Relaxed surfaces of PdSeO3 (P21/m)

Miller indices refer to the conventional cell with roughly a = 3.9 Å, b = 6.4 Å, c = 6.1 Å, beta = 96.4°. A slab's termination, or an adsorbate's site, needn't be the most stable one. Unless it was free, the lattice is the bulk crystal's, which may come from another functional.

A (001) slab (24 O, 8 Pd and 8 Se atoms), relaxed in r2SCAN+rVV10 with the first 14 atoms held:
40
Lattice="3.8719 0 0 0 6.424 0 0 0 36.5537" pbc="T T F"
O 0.604 4.818 14.902
Pd 3.301 0 15.243
Pd 3.301 3.212 15.243
O 2.125 1.606 15.584
O 0.358 0.244 17.029
O 0.358 2.968 17.029
Se 1.382 1.606 17.278
Se 0.776 4.818 19.275
O 1.8 3.456 19.525
O 1.8 6.18 19.525
O 0.033 4.818 20.97
Pd 2.729 0 21.311
Pd 2.729 3.212 21.311
O 1.554 1.606 21.651
Se 2.025 4.818 7.209
O 3.003 3.465 7.43
O 3.003 6.171 7.43
O 1.245 4.818 8.833
Pd 0.087 0.006 9.191
Pd 0.087 3.206 9.191
O 2.794 1.606 9.548
O 1.043 0.261 10.949
O 1.043 2.951 10.949
Se 2.042 1.606 11.195
Se 1.347 4.818 13.25
O 2.352 3.475 13.484
O 2.352 6.161 13.484
O 3.678 0.263 23.069
O 3.678 2.949 23.069
Se 0.811 1.606 23.304
Se 0.116 4.818 25.359
O 1.115 3.473 25.605
O 1.115 6.163 25.605
O 3.236 4.818 27.005
Pd 2.071 3.218 27.363
Pd 2.071 6.418 27.363
O 0.913 1.606 27.721
O 3.027 0.253 29.123
O 3.027 2.959 29.123
Se 0.133 1.606 29.344
